Relaxed structures: P63/mmc NbSe2(0001) on I4/mmm Pt2Si(101)

4 cells of NbSe2(0001) on 3 of Pt2Si(101), with [2-1-10] along [1-3-1]; the film is strained by +3.0% and −1.6% in the plane and −0.2% along its normal. The learned potential PET-MAD placed the film on the substrate, for up to three pairs of terminations. DFT then relaxed up to 6 Å on each side of the interface, with the rest of the substrate held and the rest of the film rigid, and the same atoms of each slab alone.

The strained slab of P63/mmc NbSe2(0001) alone (8 Nb and 16 Se atoms), relaxed in r2SCAN+rVV10:
24
Lattice="5.9068 3.5694 0 -5.9068 3.5694 0 0 0 23.04" pbc="T T F"
Se -0.994 2.024 6.706
Se -3.948 3.809 6.706
Se 1.959 3.809 6.706
Se -0.994 5.593 6.706
Nb 0.99 2.024 8.371
Nb -1.963 3.809 8.371
Nb 3.944 3.809 8.371
Nb 0.99 5.594 8.371
Se -0.993 2.024 10.021
Se -3.946 3.809 10.021
Se 1.961 3.809 10.021
Se -0.993 5.593 10.021
Se -0.034 0.23 12.989
Se -2.988 2.015 12.989
Se 2.919 2.015 12.989
Se -0.034 3.8 12.989
Nb 0.932 2.017 14.629
Nb -2.021 3.801 14.629
Nb 3.886 3.801 14.629
Nb 0.932 5.586 14.629
Se -0.033 0.231 16.288
Se -2.986 2.015 16.288
Se 2.921 2.015 16.288
Se -0.033 3.8 16.288
